Relaxed structures from a DFT study of Ti(OiPr)4 adsorbed on TiN(111), with a full layer of O in the places of the next N

They can include metastable forms and reference structures, such as a clean host or a free molecule. Learned potentials proposed many of the starting structures, and made any amorphous part.

A slab (C12H28N57O42Ti77), relaxed in r2SCAN+rVV10 with the first 76 atoms held:
216
Lattice="13.0203 0 0 -6.5102 11.2759 0 0 0 33" pbc="T T F"
O 1.713 0.198 5
O 6.853 0.791 5
O 11.992 1.385 5
O 4.112 1.978 5
O 9.251 2.572 5
O 1.371 3.165 5
O 6.51 3.759 5
O -1.371 4.352 5
O 3.769 4.946 5
O 8.909 5.539 5
O 1.028 6.133 5
O 6.168 6.726 5
O -1.713 7.319 5
O 3.426 7.913 5
O -4.454 8.506 5
O 0.685 9.1 5
O 5.825 9.693 5
O -2.056 10.287 5
O 3.084 10.88 5
Ti 3.426 0.396 5.95
Ti 8.566 0.989 5.95
Ti 0.685 1.583 5.95
Ti 5.825 2.176 5.95
Ti 10.964 2.769 5.95
Ti 3.084 3.363 5.95
Ti 8.223 3.957 5.95
Ti 0.343 4.55 5.95
Ti 5.482 5.143 5.95
Ti -2.398 5.737 5.95
Ti 2.741 6.33 5.95
Ti 7.881 6.924 5.95
Ti 0 7.517 5.95
Ti 5.14 8.111 5.95
Ti -2.741 8.704 5.95
Ti 2.398 9.298 5.95
Ti -5.482 9.891 5.95
Ti -0.343 10.485 5.95
Ti 4.797 11.078 5.95
N 0 0 7.17
N 5.14 0.594 7.17
N 10.279 1.187 7.17
N 2.398 1.78 7.17
N 7.538 2.374 7.17
N -0.343 2.967 7.17
N 4.797 3.561 7.17
N 9.937 4.154 7.17
N 2.056 4.748 7.17
N 7.195 5.341 7.17
N -0.685 5.935 7.17
N 4.454 6.528 7.17
N -3.426 7.122 7.17
N 1.713 7.715 7.17
N 6.853 8.309 7.17
N -1.028 8.902 7.17
N 4.112 9.495 7.17
N -3.769 10.089 7.17
N 1.371 10.682 7.17
Ti 1.713 0.198 8.389
Ti 6.853 0.791 8.389
Ti 11.992 1.385 8.389
Ti 4.112 1.978 8.389
Ti 9.251 2.572 8.389
Ti 1.371 3.165 8.389
Ti 6.51 3.759 8.389
Ti -1.371 4.352 8.389
Ti 3.769 4.946 8.389
Ti 8.909 5.539 8.389
Ti 1.028 6.133 8.389
Ti 6.168 6.726 8.389
Ti -1.713 7.319 8.389
Ti 3.426 7.913 8.389
Ti -4.454 8.506 8.389
Ti 0.685 9.1 8.389
Ti 5.825 9.693 8.389
Ti -2.056 10.287 8.389
Ti 3.084 10.88 8.389
N 3.417 0.398 9.61
N 8.547 0.986 9.598
N 0.685 1.582 9.606
N 5.822 2.176 9.608
N 10.972 2.769 9.61
N 3.08 3.354 9.611
N 8.227 3.954 9.611
N 0.345 4.54 9.608
N 5.479 5.139 9.613
N -2.398 5.734 9.606
N 2.749 6.348 9.598
N 7.878 6.929 9.612
N 0 7.51 9.611
N 5.142 8.112 9.608
N -2.729 8.689 9.598
N 2.407 9.3 9.613
N -5.485 9.897 9.612
N -0.348 10.49 9.614
N 4.806 11.084 9.609
Ti 5.106 0.603 10.827
Ti 10.236 1.184 10.779
Ti 7.526 2.37 10.819
Ti 4.781 3.548 10.835
Ti 9.95 4.149 10.828
Ti 2.075 4.786 10.777
Ti 7.197 5.341 10.8
Ti -0.676 5.905 10.815
Ti 4.46 6.539 10.817
Ti -3.419 7.111 10.815
Ti 1.71 7.724 10.817
Ti 6.849 8.326 10.836
Ti -1.018 8.897 10.816
Ti 4.139 9.517 10.824
Ti -3.741 10.049 10.78
Ti 1.366 10.676 10.815
Ti 0.018 0.04 10.871
Ti 2.356 1.771 10.869
Ti -0.315 2.932 10.875
N 1.754 0.142 12
N 11.936 1.381 12.004
N 1.391 3.218 12.004
N -1.369 4.351 12.05
N 6.843 0.79 12.062
N 4.112 1.973 12.057
N 9.248 2.561 12.053
N 6.507 3.757 12.063
N 3.761 4.951 12.054
N 8.905 5.537 12.059
N 1.037 6.132 12.053
N 6.168 6.726 12.064
N -1.708 7.314 12.057
N 3.433 7.919 12.062
N -4.442 8.508 12.057
N 0.686 9.101 12.065
N 5.829 9.691 12.057
N -2.062 10.275 12.058
N 3.079 10.889 12.055
Ti 3.379 0.405 13.229
Ti 10.989 2.738 13.213
Ti 3.029 3.333 13.201
Ti 0.364 4.521 13.213
Ti -5.478 9.941 13.226
Ti 4.842 11.12 13.201
Ti 8.611 0.994 13.329
Ti 5.796 2.168 13.341
Ti 8.233 3.958 13.293
Ti 5.481 5.131 13.296
Ti -2.381 5.717 13.299
Ti 2.735 6.288 13.323
Ti 7.877 6.925 13.298
Ti -0.005 7.51 13.301
Ti 5.153 8.138 13.335
Ti -2.77 8.735 13.336
Ti 2.413 9.291 13.299
Ti -0.338 10.491 13.297
O 5.133 0.589 14.23
O 10.288 1.19 14.249
O 7.532 2.366 14.231
O 4.791 3.559 14.229
O 9.939 4.151 14.22
O 2.05 4.74 14.244
O 7.197 5.339 14.237
O -0.682 5.931 14.226
O 4.452 6.533 14.234
O -3.416 7.116 14.235
O 1.717 7.709 14.231
O 6.859 8.311 14.229
O -1.034 8.895 14.233
O 4.114 9.501 14.231
O 1.375 10.686 14.234
O 0.035 0.036 14.337
O 2.356 1.756 14.342
O -3.775 10.093 14.25
O -0.341 2.964 14.37
Ti 0.657 1.622 15.053
H 3.208 3.362 15.93
H 4.719 10.983 15.945
H -1.584 4.646 16.065
O -0.548 1.129 16.738
O 1.457 2.669 16.735
H 9.169 5.367 16.765
H -1.827 6.976 16.843
H 6.73 9.862 16.828
C 2.788 3.24 16.925
H 2.011 5.242 16.939
C 5.088 11.25 16.931
H 9.426 3.654 17.08
C -1.805 4.857 17.112
H 3.694 1.307 17.179
H 9.894 1.226 17.318
H -0.242 6.334 17.268
C 9.739 4.658 17.369
C -1.31 6.242 17.465
C 5.906 10.113 17.498
C 2.632 4.6 17.566
H 5.277 9.226 17.594
C 3.63 2.26 17.707
H 3.611 5.072 17.669
C 10.433 0.405 17.793
H 4.643 2.653 17.809
Ti 0.004 2.49 17.9
O -1.061 3.884 17.884
H 3.231 10.847 17.918
H 9.505 4.822 18.425
H -1.506 6.467 18.516
H 6.305 10.371 18.483
H 2.184 4.521 18.564
H 3.215 2.09 18.705
H 10.77 0.718 18.788
O 0.419 1.987 19.562
H 0.183 4.449 20.598
H 11.183 2.855 20.719
C 0.238 2.324 20.936
H 1.808 3.805 20.913
H 11.457 1.148 21.123
C 0.756 3.728 21.188
C -1.225 2.168 21.308
H 0.84 1.603 21.503
H 0.655 3.987 22.243
H -1.374 2.393 22.365

A slab (C12H28N57O42Ti77), relaxed in r2SCAN+rVV10 with the first 76 atoms held:
216
Lattice="13.0203 0 0 -6.5102 11.2759 0 0 0 33" pbc="T T F"
O 1.713 0.198 5
O 6.853 0.791 5
O 11.992 1.385 5
O 4.112 1.978 5
O 9.251 2.572 5
O 1.371 3.165 5
O 6.51 3.759 5
O -1.371 4.352 5
O 3.769 4.946 5
O 8.909 5.539 5
O 1.028 6.133 5
O 6.168 6.726 5
O -1.713 7.319 5
O 3.426 7.913 5
O -4.454 8.506 5
O 0.685 9.1 5
O 5.825 9.693 5
O -2.056 10.287 5
O 3.084 10.88 5
Ti 3.426 0.396 5.95
Ti 8.566 0.989 5.95
Ti 0.685 1.583 5.95
Ti 5.825 2.176 5.95
Ti 10.964 2.769 5.95
Ti 3.084 3.363 5.95
Ti 8.223 3.957 5.95
Ti 0.343 4.55 5.95
Ti 5.482 5.143 5.95
Ti -2.398 5.737 5.95
Ti 2.741 6.33 5.95
Ti 7.881 6.924 5.95
Ti 0 7.517 5.95
Ti 5.14 8.111 5.95
Ti -2.741 8.704 5.95
Ti 2.398 9.298 5.95
Ti -5.482 9.891 5.95
Ti -0.343 10.485 5.95
Ti 4.797 11.078 5.95
N 0 0 7.17
N 5.14 0.594 7.17
N 10.279 1.187 7.17
N 2.398 1.78 7.17
N 7.538 2.374 7.17
N -0.343 2.967 7.17
N 4.797 3.561 7.17
N 9.937 4.154 7.17
N 2.056 4.748 7.17
N 7.195 5.341 7.17
N -0.685 5.935 7.17
N 4.454 6.528 7.17
N -3.426 7.122 7.17
N 1.713 7.715 7.17
N 6.853 8.309 7.17
N -1.028 8.902 7.17
N 4.112 9.495 7.17
N -3.769 10.089 7.17
N 1.371 10.682 7.17
Ti 1.713 0.198 8.389
Ti 6.853 0.791 8.389
Ti 11.992 1.385 8.389
Ti 4.112 1.978 8.389
Ti 9.251 2.572 8.389
Ti 1.371 3.165 8.389
Ti 6.51 3.759 8.389
Ti -1.371 4.352 8.389
Ti 3.769 4.946 8.389
Ti 8.909 5.539 8.389
Ti 1.028 6.133 8.389
Ti 6.168 6.726 8.389
Ti -1.713 7.319 8.389
Ti 3.426 7.913 8.389
Ti -4.454 8.506 8.389
Ti 0.685 9.1 8.389
Ti 5.825 9.693 8.389
Ti -2.056 10.287 8.389
Ti 3.084 10.88 8.389
N 3.422 0.388 9.613
N 8.571 0.987 9.611
N 0.686 1.573 9.611
N 5.821 2.171 9.61
N 10.966 2.766 9.607
N 3.09 3.379 9.597
N 8.222 3.96 9.61
N 0.341 4.542 9.61
N 5.483 5.144 9.605
N -2.386 5.723 9.597
N 2.749 6.331 9.61
N 7.877 6.932 9.612
N -0.005 7.523 9.612
N 5.149 8.118 9.61
N -2.75 8.708 9.611
N 2.382 9.294 9.598
N -5.482 9.891 9.609
N -0.345 10.485 9.607
N 4.805 11.078 9.613
Ti 5.126 0.581 10.831
Ti 10.291 1.183 10.832
Ti 2.415 1.818 10.785
Ti 7.537 2.372 10.792
Ti -0.336 2.94 10.82
Ti 4.801 3.568 10.817
Ti 9.943 4.146 10.816
Ti 2.051 4.753 10.815
Ti 7.192 5.356 10.825
Ti -0.674 5.935 10.814
Ti 4.479 6.547 10.817
Ti -3.402 7.085 10.781
Ti 1.712 7.707 10.814
Ti -1.056 8.912 10.822
Ti 4.072 9.492 10.786
Ti 1.363 10.68 10.816
Ti 6.868 8.349 10.875
Ti -3.81 10.083 10.873
Ti -6.484 11.242 10.875
N 1.734 0.244 12.019
N 8.921 5.539 12.047
N -4.422 8.464 12.016
N 5.777 9.687 12.022
N 6.851 0.792 12.06
N 11.989 1.388 12.056
N 4.106 1.986 12.055
N 9.252 2.567 12.057
N 1.382 3.166 12.055
N 6.51 3.755 12.055
N -1.368 4.344 12.059
N 3.773 4.948 12.055
N 1.027 6.131 12.061
N 6.166 6.72 12.05
N -1.715 7.308 12.052
N 3.42 7.92 12.05
N 0.678 9.099 12.059
N -2.049 10.284 12.056
N 3.08 10.869 12.054
Ti 3.393 0.386 13.211
Ti 0.705 1.555 13.215
Ti 7.897 6.946 13.204
Ti 5.155 8.137 13.212
Ti -2.772 8.699 13.216
Ti 4.82 11.047 13.217
Ti 8.573 0.989 13.295
Ti 5.827 2.168 13.3
Ti 10.988 2.745 13.339
Ti 3.074 3.324 13.331
Ti 8.221 3.949 13.274
Ti 0.342 4.544 13.297
Ti 5.495 5.169 13.328
Ti -2.417 5.76 13.324
Ti 2.748 6.321 13.282
Ti 0.008 7.52 13.298
Ti 2.437 9.306 13.324
Ti -0.373 10.476 13.342
O 5.145 0.595 14.226
O 10.273 1.19 14.225
O 7.537 2.374 14.233
O -0.343 2.971 14.23
O 4.798 3.57 14.232
O 9.94 4.154 14.232
O 2.062 4.745 14.232
O 7.195 5.333 14.214
O -0.69 5.932 14.23
O 4.452 6.521 14.218
O -3.429 7.12 14.242
O 1.72 7.716 14.233
O -1.023 8.896 14.227
O 4.116 9.49 14.249
O 1.363 10.674 14.228
O 2.397 1.772 14.253
O 13 0.028 14.369
O 6.849 8.269 14.379
O -3.739 10.088 14.368
Ti -5.487 9.884 14.809
H 8.704 5.733 15.972
H 3.543 7.864 16.131
H 1.877 0.383 16.372
H 4.085 5.493 16.598
O -5.519 9.823 16.73
H 7.893 3.623 16.949
H 6.602 4.825 16.901
C 8.583 5.652 17.051
C 3.881 7.571 17.128
O 5.295 7.768 17.129
H 10.359 4.484 17.289
H 2.509 5.926 17.264
C -4.918 11.066 17.255
H -0.325 0.751 17.398
C 7.561 4.579 17.36
C 3.584 6.102 17.35
H -2.399 6.225 17.438
H -2.982 10.139 17.401
O 8.091 6.926 17.488
C -3.083 5.411 17.683
Ti 6.897 8.197 17.703
C 0.54 0.545 18.03
H 3.499 9.522 17.963
C -3.669 10.712 18.026
H 2.163 8.376 18.134
C 3.249 8.478 18.165
H 3.347 0.349 18.342
H 3.914 5.791 18.345
H 0.951 1.499 18.366
H 7.426 4.471 18.44
H 9.854 5.328 18.77
H -3.922 10.129 18.916
H -6.286 11.246 18.903
H 3.599 8.217 19.167
O 6.843 8.683 19.419
H -3.849 7.701 20.244
H 7.951 6.441 20.452
C 8.309 7.398 20.84
C 7.205 8.436 20.768
H 5.574 7.085 21.143
H 7.578 9.391 21.164
H 5.187 8.787 21.449
C 5.963 8.026 21.539
H 8.63 7.257 21.873
H 6.198 7.888 22.596

A slab (C12H28N57O42Ti77), relaxed in r2SCAN+rVV10 with the first 76 atoms held:
216
Lattice="13.0203 0 0 -6.5102 11.2759 0 0 0 33" pbc="T T F"
O 1.713 0.198 5
O 6.853 0.791 5
O 11.992 1.385 5
O 4.112 1.978 5
O 9.251 2.572 5
O 1.371 3.165 5
O 6.51 3.759 5
O -1.371 4.352 5
O 3.769 4.946 5
O 8.909 5.539 5
O 1.028 6.133 5
O 6.168 6.726 5
O -1.713 7.319 5
O 3.426 7.913 5
O -4.454 8.506 5
O 0.685 9.1 5
O 5.825 9.693 5
O -2.056 10.287 5
O 3.084 10.88 5
Ti 3.426 0.396 5.95
Ti 8.566 0.989 5.95
Ti 0.685 1.583 5.95
Ti 5.825 2.176 5.95
Ti 10.964 2.769 5.95
Ti 3.084 3.363 5.95
Ti 8.223 3.957 5.95
Ti 0.343 4.55 5.95
Ti 5.482 5.143 5.95
Ti -2.398 5.737 5.95
Ti 2.741 6.33 5.95
Ti 7.881 6.924 5.95
Ti 0 7.517 5.95
Ti 5.14 8.111 5.95
Ti -2.741 8.704 5.95
Ti 2.398 9.298 5.95
Ti -5.482 9.891 5.95
Ti -0.343 10.485 5.95
Ti 4.797 11.078 5.95
N 0 0 7.17
N 5.14 0.594 7.17
N 10.279 1.187 7.17
N 2.398 1.78 7.17
N 7.538 2.374 7.17
N -0.343 2.967 7.17
N 4.797 3.561 7.17
N 9.937 4.154 7.17
N 2.056 4.748 7.17
N 7.195 5.341 7.17
N -0.685 5.935 7.17
N 4.454 6.528 7.17
N -3.426 7.122 7.17
N 1.713 7.715 7.17
N 6.853 8.309 7.17
N -1.028 8.902 7.17
N 4.112 9.495 7.17
N -3.769 10.089 7.17
N 1.371 10.682 7.17
Ti 1.713 0.198 8.389
Ti 6.853 0.791 8.389
Ti 11.992 1.385 8.389
Ti 4.112 1.978 8.389
Ti 9.251 2.572 8.389
Ti 1.371 3.165 8.389
Ti 6.51 3.759 8.389
Ti -1.371 4.352 8.389
Ti 3.769 4.946 8.389
Ti 8.909 5.539 8.389
Ti 1.028 6.133 8.389
Ti 6.168 6.726 8.389
Ti -1.713 7.319 8.389
Ti 3.426 7.913 8.389
Ti -4.454 8.506 8.389
Ti 0.685 9.1 8.389
Ti 5.825 9.693 8.389
Ti -2.056 10.287 8.389
Ti 3.084 10.88 8.389
N 3.416 0.399 9.61
N 8.55 0.986 9.597
N 0.685 1.581 9.609
N 5.824 2.176 9.605
N 10.973 2.769 9.612
N 3.079 3.354 9.612
N 8.229 3.954 9.61
N 0.344 4.54 9.61
N 5.479 5.139 9.609
N -2.398 5.734 9.608
N 2.747 6.348 9.597
N 7.88 6.929 9.611
N -0.002 7.51 9.61
N 5.142 8.112 9.607
N -2.731 8.69 9.598
N 2.407 9.299 9.611
N -5.487 9.898 9.614
N -0.347 10.49 9.611
N 4.806 11.084 9.611
Ti 5.109 0.603 10.818
Ti 10.239 1.183 10.785
Ti 7.531 2.371 10.817
Ti 4.784 3.548 10.826
Ti 9.95 4.149 10.829
Ti 2.074 4.785 10.782
Ti 7.197 5.339 10.792
Ti -0.678 5.908 10.819
Ti 4.459 6.535 10.813
Ti -3.42 7.113 10.817
Ti 1.708 7.723 10.815
Ti 6.849 8.323 10.833
Ti -1.019 8.903 10.813
Ti 4.136 9.513 10.822
Ti -3.745 10.053 10.784
Ti 1.37 10.675 10.814
Ti 0.015 0.039 10.877
Ti 2.356 1.773 10.873
Ti -0.316 2.933 10.874
N 1.743 0.155 12.021
N 11.943 1.377 12.019
N 1.392 3.212 12.016
N 3.763 4.954 12.046
N 6.847 0.792 12.055
N 4.117 1.976 12.051
N 9.247 2.56 12.054
N 6.512 3.758 12.054
N -1.372 4.357 12.054
N 8.908 5.535 12.06
N 1.037 6.135 12.052
N 6.17 6.727 12.057
N -1.709 7.313 12.059
N 3.432 7.918 12.059
N -4.443 8.507 12.054
N 0.687 9.098 12.061
N 5.825 9.687 12.058
N -2.06 10.276 12.05
N 3.076 10.887 12.056
Ti 3.399 0.39 13.215
Ti 10.987 2.739 13.21
Ti 3.052 3.359 13.204
Ti 0.367 4.524 13.213
Ti -5.47 9.919 13.22
Ti 4.816 11.106 13.214
Ti 8.609 0.996 13.333
Ti 5.797 2.168 13.331
Ti 8.232 3.957 13.294
Ti 5.488 5.138 13.274
Ti -2.373 5.71 13.338
Ti 2.733 6.298 13.318
Ti 7.879 6.92 13.297
Ti -0.005 7.514 13.298
Ti 5.151 8.137 13.34
Ti -2.765 8.727 13.327
Ti 2.406 9.294 13.302
Ti -0.336 10.488 13.28
O 5.145 0.592 14.218
O 7.527 2.365 14.231
O 4.803 3.559 14.214
O 9.934 4.154 14.225
O 2.058 4.744 14.243
O 7.194 5.338 14.232
O -0.683 5.937 14.229
O 4.454 6.528 14.231
O -3.418 7.117 14.227
O 1.717 7.711 14.231
O 6.854 8.297 14.226
O -1.034 8.904 14.233
O 4.107 9.489 14.229
O -3.767 10.092 14.247
O 1.37 10.686 14.231
O 10.287 1.188 14.254
O 2.431 1.79 14.382
O -0.357 2.991 14.36
O 6.495 11.242 14.377
Ti 0.69 1.581 14.815
H 3.773 4.775 15.95
H -2.074 10.416 16.126
H 11.737 1.644 16.434
H 6.205 0.794 16.633
O 0.763 1.663 16.737
H 5.619 3.374 16.831
H 6.015 5.091 16.914
C 3.914 4.673 17.025
O 3.62 0.701 17.113
H -0.577 3.927 17.054
C -2.012 10.852 17.125
C -0.604 1.787 17.287
C 5.357 4.317 17.314
H 4.04 6.786 17.343
H 0.096 10.489 17.308
C 5.914 0.054 17.379
O 3.062 3.597 17.432
H 2.401 6.138 17.475
Ti 2.507 1.946 17.653
C 3.449 5.943 17.707
C -0.776 3.186 17.83
H 5.837 10.978 17.81
H -3.527 9.542 17.92
H -1.87 8.962 18.135
C -2.505 9.85 18.149
H -1.801 3.323 18.177
C 12.191 0.673 18.282
H 5.995 0.496 18.376
H 5.526 4.232 18.391
H 11.163 0.716 18.643
H -0.099 3.354 18.672
H 3.57 5.869 18.791
H -0.151 0.774 19.131
H -2.482 10.283 19.153
O 2.186 1.789 19.409
H 4.556 2.557 20.299
H 2.337 3.65 20.252
C 2.417 2.598 20.56
C 3.82 2.333 21.072
H 0.353 2.478 21.186
H 3.923 1.284 21.358
C 1.347 2.285 21.589
H 1.405 1.236 21.883
H 4.034 2.955 21.943
H 1.484 2.904 22.478

A slab (C12H28N57O42Ti77), relaxed in r2SCAN+rVV10 with the first 76 atoms held:
216
Lattice="13.0203 0 0 -6.5102 11.2759 0 0 0 33" pbc="T T F"
O 1.713 0.198 5
O 6.853 0.791 5
O 11.992 1.385 5
O 4.112 1.978 5
O 9.251 2.572 5
O 1.371 3.165 5
O 6.51 3.759 5
O -1.371 4.352 5
O 3.769 4.946 5
O 8.909 5.539 5
O 1.028 6.133 5
O 6.168 6.726 5
O -1.713 7.319 5
O 3.426 7.913 5
O -4.454 8.506 5
O 0.685 9.1 5
O 5.825 9.693 5
O -2.056 10.287 5
O 3.084 10.88 5
Ti 3.426 0.396 5.95
Ti 8.566 0.989 5.95
Ti 0.685 1.583 5.95
Ti 5.825 2.176 5.95
Ti 10.964 2.769 5.95
Ti 3.084 3.363 5.95
Ti 8.223 3.957 5.95
Ti 0.343 4.55 5.95
Ti 5.482 5.143 5.95
Ti -2.398 5.737 5.95
Ti 2.741 6.33 5.95
Ti 7.881 6.924 5.95
Ti 0 7.517 5.95
Ti 5.14 8.111 5.95
Ti -2.741 8.704 5.95
Ti 2.398 9.298 5.95
Ti -5.482 9.891 5.95
Ti -0.343 10.485 5.95
Ti 4.797 11.078 5.95
N 0 0 7.17
N 5.14 0.594 7.17
N 10.279 1.187 7.17
N 2.398 1.78 7.17
N 7.538 2.374 7.17
N -0.343 2.967 7.17
N 4.797 3.561 7.17
N 9.937 4.154 7.17
N 2.056 4.748 7.17
N 7.195 5.341 7.17
N -0.685 5.935 7.17
N 4.454 6.528 7.17
N -3.426 7.122 7.17
N 1.713 7.715 7.17
N 6.853 8.309 7.17
N -1.028 8.902 7.17
N 4.112 9.495 7.17
N -3.769 10.089 7.17
N 1.371 10.682 7.17
Ti 1.713 0.198 8.389
Ti 6.853 0.791 8.389
Ti 11.992 1.385 8.389
Ti 4.112 1.978 8.389
Ti 9.251 2.572 8.389
Ti 1.371 3.165 8.389
Ti 6.51 3.759 8.389
Ti -1.371 4.352 8.389
Ti 3.769 4.946 8.389
Ti 8.909 5.539 8.389
Ti 1.028 6.133 8.389
Ti 6.168 6.726 8.389
Ti -1.713 7.319 8.389
Ti 3.426 7.913 8.389
Ti -4.454 8.506 8.389
Ti 0.685 9.1 8.389
Ti 5.825 9.693 8.389
Ti -2.056 10.287 8.389
Ti 3.084 10.88 8.389
N 3.416 0.399 9.61
N 8.55 0.986 9.597
N 0.685 1.582 9.609
N 5.824 2.176 9.605
N 10.973 2.769 9.612
N 3.078 3.355 9.612
N 8.229 3.955 9.61
N 0.343 4.54 9.61
N 5.478 5.139 9.61
N -2.397 5.734 9.608
N 2.747 6.347 9.598
N 7.88 6.928 9.611
N -0.001 7.51 9.611
N 5.141 8.112 9.606
N -2.73 8.69 9.597
N 2.406 9.299 9.611
N -5.486 9.898 9.612
N -0.347 10.491 9.611
N 4.806 11.084 9.61
Ti 5.109 0.603 10.819
Ti 10.239 1.184 10.784
Ti 7.53 2.371 10.816
Ti 4.784 3.548 10.827
Ti 9.951 4.149 10.83
Ti 2.073 4.785 10.783
Ti 7.196 5.339 10.792
Ti -0.679 5.907 10.821
Ti 4.459 6.536 10.815
Ti -3.42 7.113 10.817
Ti 1.708 7.723 10.817
Ti 6.849 8.322 10.832
Ti -1.018 8.903 10.812
Ti 4.137 9.513 10.82
Ti -3.744 10.053 10.782
Ti 1.369 10.675 10.816
Ti 0.015 0.039 10.874
Ti 2.356 1.774 10.875
Ti -0.316 2.933 10.875
N 1.745 0.154 12.016
N 11.942 1.379 12.016
N 1.391 3.211 12.019
N 3.761 4.954 12.049
N 6.847 0.792 12.056
N 4.116 1.975 12.052
N 9.248 2.559 12.054
N 6.511 3.759 12.054
N -1.371 4.356 12.057
N 8.909 5.536 12.059
N 1.039 6.133 12.056
N 6.17 6.726 12.058
N -1.709 7.312 12.059
N 3.432 7.918 12.061
N -4.444 8.505 12.051
N 0.687 9.098 12.062
N 5.825 9.686 12.055
N -2.059 10.277 12.05
N 3.076 10.887 12.054
Ti 3.398 0.391 13.216
Ti 10.99 2.739 13.212
Ti 3.051 3.355 13.207
Ti 0.365 4.521 13.219
Ti -5.467 9.918 13.212
Ti 4.815 11.105 13.206
Ti 8.608 0.997 13.333
Ti 5.799 2.165 13.324
Ti 8.232 3.957 13.292
Ti 5.488 5.137 13.28
Ti -2.374 5.71 13.341
Ti 2.732 6.293 13.331
Ti 7.879 6.921 13.295
Ti -0.004 7.515 13.297
Ti 5.152 8.137 13.339
Ti -2.764 8.726 13.318
Ti 2.409 9.293 13.301
Ti -0.335 10.488 13.283
O 5.143 0.591 14.228
O 7.53 2.367 14.229
O 4.802 3.562 14.207
O 9.932 4.154 14.224
O 2.061 4.741 14.248
O 7.193 5.337 14.233
O -0.685 5.939 14.229
O 4.455 6.528 14.232
O -3.418 7.118 14.229
O 1.718 7.711 14.231
O 6.856 8.301 14.227
O -1.035 8.903 14.233
O 4.111 9.492 14.23
O -3.771 10.091 14.24
O 1.372 10.686 14.231
O 10.288 1.185 14.253
O 2.428 1.786 14.394
O -0.359 2.987 14.37
O 6.505 11.249 14.358
Ti 0.688 1.579 14.838
H -2.036 10.43 16.035
H 3.827 4.309 16.2
H 11.675 1.247 16.282
H 5.328 2.356 16.573
H -4.014 9.104 16.72
O 0.652 1.508 16.765
H 6.196 3.881 16.759
H 6.109 10.356 16.992
H -2.516 8.254 17.103
C -2.326 10.391 17.085
C 12.288 1.197 17.193
C 5.412 3.253 17.188
C 4.099 4.005 17.214
O 3.343 0.249 17.299
C -3.122 9.129 17.348
H 5.951 0.17 17.729
O 3.054 3.129 17.655
H -1.1 3.257 17.693
H 4.853 5.941 17.731
H -0.415 9.684 17.745
C 5.744 11.065 17.737
Ti 2.309 1.547 17.852
C -1.088 10.518 17.95
H 4.716 10.796 17.983
C -1.196 2.271 18.148
C 4.123 5.224 18.113
H 3.146 5.708 18.133
H 5.705 2.965 18.202
H 10.774 2.107 18.392
H -3.417 9.074 18.399
H 6.35 10.99 18.643
H -1.355 10.502 19.01
H -0.614 2.235 19.071
H 4.407 4.949 19.132
O 1.849 1.328 19.568
H 2.374 3.856 20.29
H 4.221 2.096 20.55
H 0.714 3.445 20.747
C 2.116 1.803 20.882
C 1.765 3.277 20.986
H 3.796 0.467 21.106
C 3.57 1.528 21.22
H 1.47 1.222 21.553
H 1.949 3.64 21.999
H 3.789 1.823 22.248
